Relaxed structures from a DFT study of H2 adsorbed on Ir(111) precovered with 2.5 (EtCp) per nm²

They can include metastable forms and reference structures, such as a clean host or a free molecule. Learned potentials proposed many of the starting structures, and made any amorphous part.

A slab (C28H38Ir150), relaxed in rev-vdW-DF2 with the first 100 atoms held:
216
Lattice="13.643 0 0 -6.8215 11.8152 0 0 0 30" pbc="T T F"
Ir 1.364 0.788 6
Ir 4.093 0.788 6
Ir 6.821 0.788 6
Ir 9.55 0.788 6
Ir 12.279 0.788 6
Ir 0 3.151 6
Ir 2.729 3.151 6
Ir 5.457 3.151 6
Ir 8.186 3.151 6
Ir 10.914 3.151 6
Ir -1.364 5.514 6
Ir 1.364 5.514 6
Ir 4.093 5.514 6
Ir 6.822 5.514 6
Ir 9.55 5.514 6
Ir -2.729 7.877 6
Ir 0 7.877 6
Ir 2.729 7.877 6
Ir 5.457 7.877 6
Ir 8.186 7.877 6
Ir -4.093 10.24 6
Ir -1.364 10.24 6
Ir 1.364 10.24 6
Ir 4.093 10.24 6
Ir 6.822 10.24 6
Ir 0 0 8.228
Ir 2.729 0 8.228
Ir 5.457 0 8.228
Ir 8.186 0 8.228
Ir 10.914 0 8.228
Ir -1.364 2.363 8.228
Ir 1.364 2.363 8.228
Ir 4.093 2.363 8.228
Ir 6.822 2.363 8.228
Ir 9.55 2.363 8.228
Ir -2.729 4.726 8.228
Ir 0 4.726 8.228
Ir 2.729 4.726 8.228
Ir 5.457 4.726 8.228
Ir 8.186 4.726 8.228
Ir -4.093 7.089 8.228
Ir -1.364 7.089 8.228
Ir 1.364 7.089 8.228
Ir 4.093 7.089 8.228
Ir 6.821 7.089 8.228
Ir -5.457 9.452 8.228
Ir -2.729 9.452 8.228
Ir 0 9.452 8.228
Ir 2.729 9.452 8.228
Ir 5.457 9.452 8.228
Ir 0 1.575 10.456
Ir 2.729 1.575 10.456
Ir 5.457 1.575 10.456
Ir 8.186 1.575 10.456
Ir 10.914 1.575 10.456
Ir -1.364 3.938 10.456
Ir 1.364 3.938 10.456
Ir 4.093 3.938 10.456
Ir 6.822 3.938 10.456
Ir 9.55 3.938 10.456
Ir -2.729 6.301 10.456
Ir 0 6.301 10.456
Ir 2.729 6.301 10.456
Ir 5.457 6.301 10.456
Ir 8.186 6.301 10.456
Ir -4.093 8.665 10.456
Ir -1.364 8.665 10.456
Ir 1.364 8.665 10.456
Ir 4.093 8.665 10.456
Ir 6.821 8.665 10.456
Ir -5.457 11.027 10.456
Ir -2.729 11.027 10.456
Ir 0 11.027 10.456
Ir 2.729 11.027 10.456
Ir 5.457 11.027 10.456
Ir 1.364 0.788 12.684
Ir 4.093 0.788 12.684
Ir 6.821 0.788 12.684
Ir 9.55 0.788 12.684
Ir 12.279 0.788 12.684
Ir 0 3.151 12.684
Ir 2.729 3.151 12.684
Ir 5.457 3.151 12.684
Ir 8.186 3.151 12.684
Ir 10.914 3.151 12.684
Ir -1.364 5.514 12.684
Ir 1.364 5.514 12.684
Ir 4.093 5.514 12.684
Ir 6.822 5.514 12.684
Ir 9.55 5.514 12.684
Ir -2.729 7.877 12.684
Ir 0 7.877 12.684
Ir 2.729 7.877 12.684
Ir 5.457 7.877 12.684
Ir 8.186 7.877 12.684
Ir -4.093 10.24 12.684
Ir -1.364 10.24 12.684
Ir 1.364 10.24 12.684
Ir 4.093 10.24 12.684
Ir 6.822 10.24 12.684
Ir 2.729 0.001 14.909
Ir -1.353 2.381 14.905
Ir 1.372 2.38 14.924
Ir 4.083 2.369 14.914
Ir 6.816 2.38 14.907
Ir 9.553 2.361 14.871
Ir -2.715 4.714 14.901
Ir 0.004 4.721 14.909
Ir 2.722 4.712 14.93
Ir 5.453 4.727 14.911
Ir 8.16 4.717 14.899
Ir -1.35 7.084 14.89
Ir 1.363 7.093 14.924
Ir 4.098 7.091 14.929
Ir 6.798 7.077 14.901
Ir 9.546 7.092 14.896
Ir 0.022 9.438 14.903
Ir 5.451 9.444 14.891
Ir -5.459 9.474 14.904
Ir -2.725 9.472 14.896
Ir 2.725 9.45 14.906
Ir -6.81 11.808 14.919
Ir -1.375 11.805 14.914
Ir 1.381 11.802 14.904
Ir 4.082 11.809 14.906
Ir -0.024 1.557 17.035
Ir 5.497 1.552 17.034
Ir 9.546 3.921 17.05
Ir -2.764 6.319 17.042
Ir 2.726 6.299 17.029
Ir 8.211 6.321 17.038
Ir -4.089 8.625 17.042
Ir -0.009 11.031 17.037
Ir 2.745 1.57 17.129
Ir 8.205 1.592 17.053
Ir 10.892 1.588 17.058
Ir 4.095 3.932 17.13
Ir -0.027 6.321 17.125
Ir -1.371 8.652 17.051
Ir 4.112 8.681 17.134
Ir 6.811 8.67 17.057
Ir 5.471 11.037 17.051
Ir -1.42 3.928 17.287
Ir 1.352 3.93 17.304
Ir 6.858 3.913 17.307
Ir 5.471 6.319 17.282
Ir 1.346 8.674 17.29
Ir -5.488 11.013 17.302
Ir -2.701 11.003 17.27
Ir 2.733 11.078 17.303
C 2.81 0.991 19.181
C 4.58 4.206 19.184
C -0.069 5.794 19.179
C 3.625 8.966 19.186
C 3.964 0.042 19.261
C 1.597 0.12 19.279
C 0.63 3.508 19.329
C 5.955 3.624 19.281
C -1.264 4.902 19.258
C 1.102 4.865 19.276
C 4.792 5.687 19.265
C 6.201 5.971 19.318
C 2.236 8.408 19.269
C 1.286 9.488 19.321
C 3.442 10.446 19.277
C -4.848 10.544 19.349
C -3.35 10.507 19.303
C -0.866 3.52 19.356
C 6.946 4.671 19.36
C 2.041 10.783 19.36
H -2.22 5.266 19.642
H 4.925 0.348 19.68
H 0.659 0.488 19.703
H 6.122 2.626 19.694
H 2.049 5.182 19.714
H 4.035 6.347 19.69
H 2.041 7.426 19.7
H -2.797 9.669 19.733
H 4.23 11.089 19.68
H 7.305 0.365 19.837
H 12.263 1.481 19.813
H 2.87 1.865 19.842
H 1.177 2.706 19.82
H 3.812 3.772 19.838
H 8.934 5.329 19.825
H -0.076 6.688 19.817
H 6.625 6.871 19.769
H 4.394 8.524 19.836
H 0.295 9.406 19.775
H 8.937 1.033 19.918
H 8.697 3.58 19.93
H 8.345 8.51 19.856
H 6.957 9.605 19.923
H 10.931 2.626 19.953
C 8.338 0.138 20.157
C 12.007 2.499 20.159
C 8.224 4.551 20.156
C 8.032 9.523 20.161
H -2.974 7.355 20.429
H -2.914 7.315 21.18
C -1.366 2.634 21.664
C 7.967 4.676 21.664
C -5.384 9.719 21.667
C 1.557 11.675 21.666
H -0.301 2.481 21.898
H 7.516 5.649 21.915
H -4.317 9.641 21.924
H 0.948 10.798 21.93
H -1.649 3.635 22.026
H 7.283 3.887 22.016
H -5.738 10.709 21.994
H 2.588 11.482 22.003
H 7.992 0.722 22.232
H 11.697 1.89 22.232
H 8.908 4.586 22.227
H 7.716 8.956 22.246

A slab (C28H38Ir150), relaxed in rev-vdW-DF2 with the first 100 atoms held:
216
Lattice="13.643 0 0 -6.8215 11.8152 0 0 0 30" pbc="T T F"
Ir 1.364 0.788 6
Ir 4.093 0.788 6
Ir 6.821 0.788 6
Ir 9.55 0.788 6
Ir 12.279 0.788 6
Ir 0 3.151 6
Ir 2.729 3.151 6
Ir 5.457 3.151 6
Ir 8.186 3.151 6
Ir 10.914 3.151 6
Ir -1.364 5.514 6
Ir 1.364 5.514 6
Ir 4.093 5.514 6
Ir 6.822 5.514 6
Ir 9.55 5.514 6
Ir -2.729 7.877 6
Ir 0 7.877 6
Ir 2.729 7.877 6
Ir 5.457 7.877 6
Ir 8.186 7.877 6
Ir -4.093 10.24 6
Ir -1.364 10.24 6
Ir 1.364 10.24 6
Ir 4.093 10.24 6
Ir 6.822 10.24 6
Ir 0 0 8.228
Ir 2.729 0 8.228
Ir 5.457 0 8.228
Ir 8.186 0 8.228
Ir 10.914 0 8.228
Ir -1.364 2.363 8.228
Ir 1.364 2.363 8.228
Ir 4.093 2.363 8.228
Ir 6.822 2.363 8.228
Ir 9.55 2.363 8.228
Ir -2.729 4.726 8.228
Ir 0 4.726 8.228
Ir 2.729 4.726 8.228
Ir 5.457 4.726 8.228
Ir 8.186 4.726 8.228
Ir -4.093 7.089 8.228
Ir -1.364 7.089 8.228
Ir 1.364 7.089 8.228
Ir 4.093 7.089 8.228
Ir 6.821 7.089 8.228
Ir -5.457 9.452 8.228
Ir -2.729 9.452 8.228
Ir 0 9.452 8.228
Ir 2.729 9.452 8.228
Ir 5.457 9.452 8.228
Ir 0 1.575 10.456
Ir 2.729 1.575 10.456
Ir 5.457 1.575 10.456
Ir 8.186 1.575 10.456
Ir 10.914 1.575 10.456
Ir -1.364 3.938 10.456
Ir 1.364 3.938 10.456
Ir 4.093 3.938 10.456
Ir 6.822 3.938 10.456
Ir 9.55 3.938 10.456
Ir -2.729 6.301 10.456
Ir 0 6.301 10.456
Ir 2.729 6.301 10.456
Ir 5.457 6.301 10.456
Ir 8.186 6.301 10.456
Ir -4.093 8.665 10.456
Ir -1.364 8.665 10.456
Ir 1.364 8.665 10.456
Ir 4.093 8.665 10.456
Ir 6.821 8.665 10.456
Ir -5.457 11.027 10.456
Ir -2.729 11.027 10.456
Ir 0 11.027 10.456
Ir 2.729 11.027 10.456
Ir 5.457 11.027 10.456
Ir 1.364 0.788 12.684
Ir 4.093 0.788 12.684
Ir 6.821 0.788 12.684
Ir 9.55 0.788 12.684
Ir 12.279 0.788 12.684
Ir 0 3.151 12.684
Ir 2.729 3.151 12.684
Ir 5.457 3.151 12.684
Ir 8.186 3.151 12.684
Ir 10.914 3.151 12.684
Ir -1.364 5.514 12.684
Ir 1.364 5.514 12.684
Ir 4.093 5.514 12.684
Ir 6.822 5.514 12.684
Ir 9.55 5.514 12.684
Ir -2.729 7.877 12.684
Ir 0 7.877 12.684
Ir 2.729 7.877 12.684
Ir 5.457 7.877 12.684
Ir 8.186 7.877 12.684
Ir -4.093 10.24 12.684
Ir -1.364 10.24 12.684
Ir 1.364 10.24 12.684
Ir 4.093 10.24 12.684
Ir 6.822 10.24 12.684
Ir 13.638 0.002 14.911
Ir -1.359 2.366 14.93
Ir 1.341 2.352 14.903
Ir 4.089 2.365 14.896
Ir 6.835 2.357 14.889
Ir 9.548 2.366 14.924
Ir -0.006 4.718 14.892
Ir 5.46 4.748 14.898
Ir 8.205 4.712 14.899
Ir 10.911 4.724 14.906
Ir 2.726 4.75 14.907
Ir -4.076 7.077 14.902
Ir -1.375 7.081 14.909
Ir 1.379 7.081 14.922
Ir 4.093 7.089 14.91
Ir 6.814 7.081 14.908
Ir -2.725 9.45 14.871
Ir -5.462 9.47 14.906
Ir 0.011 9.469 14.905
Ir 2.736 9.468 14.923
Ir 5.447 9.459 14.913
Ir -4.118 11.806 14.899
Ir -1.35 11.803 14.902
Ir 1.368 11.809 14.909
Ir 4.085 11.801 14.93
Ir 2.754 1.595 17.039
Ir 5.421 1.593 17.042
Ir 10.911 1.573 17.029
Ir 4.095 3.902 17.043
Ir 6.813 3.923 17.048
Ir 8.179 6.306 17.033
Ir 1.344 8.642 17.038
Ir 6.864 8.644 17.031
Ir -2.732 11.009 17.05
Ir 8.157 1.593 17.125
Ir 1.356 3.945 17.062
Ir -1.351 3.953 17.138
Ir 0.016 6.31 17.054
Ir -4.072 8.681 17.052
Ir -1.387 8.675 17.058
Ir 4.105 8.658 17.125
Ir 5.46 11.021 17.131
Ir 0.013 1.594 17.281
Ir 9.525 3.946 17.28
Ir -2.723 6.35 17.302
Ir 2.701 6.28 17.345
Ir 5.49 6.279 17.257
Ir -5.42 11.002 17.308
Ir -0.056 11.014 17.285
Ir 2.717 11.018 17.303
C 8.113 1.06 19.178
C -1.868 4.228 19.187
C 5.376 7.179 19.24
C 4.202 8.101 19.177
C 5.948 11.297 19.184
C 9.285 0.134 19.276
C 6.919 0.167 19.258
C 12.978 0.963 19.265
C 0.743 1.25 19.317
C 10.384 3.68 19.263
C 9.44 4.767 19.311
C -2.041 5.71 19.28
C 4.916 5.818 19.297
C 3.009 7.205 19.309
C 1.994 10.591 19.328
C 7.324 10.718 19.282
C 3.421 5.825 19.397
C -3.439 6.056 19.355
C 0.498 10.601 19.355
C -5.33 11.767 19.36
H 5.963 0.529 19.641
H 6.34 7.507 19.635
H 10.232 0.452 19.715
H 12.219 1.622 19.688
H 10.182 2.7 19.696
H 0.721 5.047 19.676
H 5.491 4.998 19.732
H -1.255 6.348 19.691
H 2.076 7.567 19.745
H 7.494 9.722 19.699
H 3.475 0.622 19.828
H 8.104 1.953 19.818
H 1.166 2.151 19.767
H -1.113 3.776 19.843
H 2.918 3.785 19.828
H 8.445 4.691 19.757
H 8.656 7.461 19.84
H 0 8.559 19.811
H 4.255 8.98 19.83
H 2.541 9.789 19.818
H 5.18 10.864 19.84
H -3.352 8.121 19.916
H -1.345 9.691 19.942
H -3.572 10.687 19.928
C -3.955 7.229 20.155
C -0.269 9.574 20.154
C -4.052 11.653 20.156
C 2.778 4.782 20.284
H 5.42 2.683 20.476
C 1.309 5.015 20.607
H 1.156 5.965 21.144
H 5.524 2.637 21.222
H 0.915 4.207 21.243
H 3.365 4.772 21.224
C -3.91 6.947 21.664
C -0.009 9.714 21.66
C -4.313 11.773 21.664
H 2.05 0.927 21.916
H 9.12 6.072 21.928
H 1.056 9.573 21.901
H -2.879 6.747 21.995
H -0.304 10.712 22.02
H -4.992 10.98 22.013
H -4.288 7.81 22.233
H -0.584 8.964 22.226
H -3.372 11.689 22.229

A slab (C28H36Ir150), relaxed in rev-vdW-DF2 with the first 100 atoms held:
214
Lattice="13.643 0 0 -6.8215 11.8152 0 0 0 30" pbc="T T F"
Ir 1.364 0.788 6
Ir 4.093 0.788 6
Ir 6.821 0.788 6
Ir 9.55 0.788 6
Ir 12.279 0.788 6
Ir 0 3.151 6
Ir 2.729 3.151 6
Ir 5.457 3.151 6
Ir 8.186 3.151 6
Ir 10.914 3.151 6
Ir -1.364 5.514 6
Ir 1.364 5.514 6
Ir 4.093 5.514 6
Ir 6.822 5.514 6
Ir 9.55 5.514 6
Ir -2.729 7.877 6
Ir 0 7.877 6
Ir 2.729 7.877 6
Ir 5.457 7.877 6
Ir 8.186 7.877 6
Ir -4.093 10.24 6
Ir -1.364 10.24 6
Ir 1.364 10.24 6
Ir 4.093 10.24 6
Ir 6.822 10.24 6
Ir 0 0 8.228
Ir 2.729 0 8.228
Ir 5.457 0 8.228
Ir 8.186 0 8.228
Ir 10.914 0 8.228
Ir -1.364 2.363 8.228
Ir 1.364 2.363 8.228
Ir 4.093 2.363 8.228
Ir 6.822 2.363 8.228
Ir 9.55 2.363 8.228
Ir -2.729 4.726 8.228
Ir 0 4.726 8.228
Ir 2.729 4.726 8.228
Ir 5.457 4.726 8.228
Ir 8.186 4.726 8.228
Ir -4.093 7.089 8.228
Ir -1.364 7.089 8.228
Ir 1.364 7.089 8.228
Ir 4.093 7.089 8.228
Ir 6.821 7.089 8.228
Ir -5.457 9.452 8.228
Ir -2.729 9.452 8.228
Ir 0 9.452 8.228
Ir 2.729 9.452 8.228
Ir 5.457 9.452 8.228
Ir 0 1.575 10.456
Ir 2.729 1.575 10.456
Ir 5.457 1.575 10.456
Ir 8.186 1.575 10.456
Ir 10.914 1.575 10.456
Ir -1.364 3.938 10.456
Ir 1.364 3.938 10.456
Ir 4.093 3.938 10.456
Ir 6.822 3.938 10.456
Ir 9.55 3.938 10.456
Ir -2.729 6.301 10.456
Ir 0 6.301 10.456
Ir 2.729 6.301 10.456
Ir 5.457 6.301 10.456
Ir 8.186 6.301 10.456
Ir -4.093 8.665 10.456
Ir -1.364 8.665 10.456
Ir 1.364 8.665 10.456
Ir 4.093 8.665 10.456
Ir 6.821 8.665 10.456
Ir -5.457 11.027 10.456
Ir -2.729 11.027 10.456
Ir 0 11.027 10.456
Ir 2.729 11.027 10.456
Ir 5.457 11.027 10.456
Ir 1.364 0.788 12.684
Ir 4.093 0.788 12.684
Ir 6.821 0.788 12.684
Ir 9.55 0.788 12.684
Ir 12.279 0.788 12.684
Ir 0 3.151 12.684
Ir 2.729 3.151 12.684
Ir 5.457 3.151 12.684
Ir 8.186 3.151 12.684
Ir 10.914 3.151 12.684
Ir -1.364 5.514 12.684
Ir 1.364 5.514 12.684
Ir 4.093 5.514 12.684
Ir 6.822 5.514 12.684
Ir 9.55 5.514 12.684
Ir -2.729 7.877 12.684
Ir 0 7.877 12.684
Ir 2.729 7.877 12.684
Ir 5.457 7.877 12.684
Ir 8.186 7.877 12.684
Ir -4.093 10.24 12.684
Ir -1.364 10.24 12.684
Ir 1.364 10.24 12.684
Ir 4.093 10.24 12.684
Ir 6.822 10.24 12.684
Ir 2.729 0.001 14.91
Ir -1.353 2.382 14.906
Ir 1.372 2.38 14.924
Ir 4.083 2.368 14.915
Ir 6.816 2.38 14.907
Ir 9.553 2.361 14.871
Ir -2.715 4.715 14.902
Ir 0.004 4.721 14.909
Ir 2.721 4.712 14.93
Ir 5.452 4.727 14.911
Ir 8.16 4.716 14.899
Ir -1.35 7.084 14.89
Ir 1.364 7.093 14.924
Ir 4.098 7.091 14.929
Ir 6.797 7.077 14.901
Ir 9.546 7.091 14.896
Ir 0.022 9.438 14.903
Ir 5.451 9.444 14.891
Ir -5.459 9.474 14.904
Ir -2.725 9.472 14.896
Ir 2.726 9.451 14.906
Ir -6.809 11.808 14.919
Ir -1.375 11.806 14.914
Ir 1.381 11.802 14.904
Ir 4.082 11.809 14.907
Ir -0.024 1.558 17.036
Ir 5.497 1.552 17.034
Ir -2.765 6.319 17.042
Ir 2.726 6.299 17.029
Ir 8.211 6.321 17.038
Ir -4.089 8.625 17.04
Ir -1.371 8.652 17.05
Ir -0.008 11.031 17.037
Ir 2.744 1.568 17.132
Ir 8.205 1.592 17.053
Ir 10.892 1.589 17.058
Ir 4.095 3.931 17.13
Ir 9.546 3.921 17.05
Ir -0.025 6.322 17.123
Ir 4.112 8.681 17.133
Ir 6.811 8.67 17.057
Ir 5.471 11.037 17.051
Ir -1.421 3.93 17.289
Ir 1.351 3.93 17.305
Ir 6.858 3.913 17.308
Ir 5.471 6.319 17.282
Ir 1.347 8.675 17.29
Ir -5.489 11.012 17.303
Ir -2.7 11.002 17.27
Ir 2.734 11.078 17.302
C 2.809 0.985 19.183
C 4.58 4.204 19.184
C -0.062 5.8 19.178
C 3.628 8.966 19.185
C 3.966 0.038 19.262
C 1.597 0.109 19.282
C 0.622 3.511 19.332
C 5.955 3.625 19.281
C -1.263 4.918 19.259
C 1.103 4.865 19.277
C 4.788 5.685 19.265
C 6.197 5.972 19.319
C 2.238 8.409 19.269
C 1.289 9.491 19.322
C 3.446 10.446 19.276
C -4.843 10.535 19.349
C -3.345 10.501 19.301
C -0.874 3.533 19.36
C 6.944 4.674 19.361
C 2.045 10.785 19.36
H -2.217 5.294 19.639
H 4.926 0.347 19.68
H 0.659 0.474 19.708
H 6.124 2.627 19.694
H 2.051 5.176 19.717
H 4.03 6.344 19.688
H 2.043 7.427 19.701
H -2.792 9.661 19.727
H 4.234 11.088 19.677
H 7.309 0.362 19.847
H 12.249 1.496 19.819
H 2.865 1.858 19.846
H 1.164 2.705 19.822
H 3.812 3.769 19.838
H 8.924 5.345 19.841
H -0.063 6.696 19.813
H 6.618 6.873 19.77
H 4.396 8.523 19.835
H 8.363 8.496 19.845
H 0.298 9.41 19.776
H 8.939 1.037 19.914
H 8.703 3.593 19.927
H 6.969 9.585 19.93
H 10.92 2.645 19.957
C 8.345 0.14 20.159
C 11.995 2.515 20.164
C 8.22 4.557 20.161
C 8.046 9.506 20.16
C -1.378 2.651 21.669
C 7.952 4.663 21.669
C -5.359 9.691 21.665
C 1.577 11.68 21.668
H -0.314 2.496 21.904
H 7.49 5.629 21.927
H -4.29 9.603 21.914
H 0.973 10.8 21.939
H -1.658 3.653 22.03
H 7.274 3.865 22.007
H -5.702 10.681 22.001
H 2.611 11.492 21.997
H 8.013 0.726 22.235
H 11.683 1.91 22.237
H 8.891 4.576 22.237
H 7.741 8.928 22.243
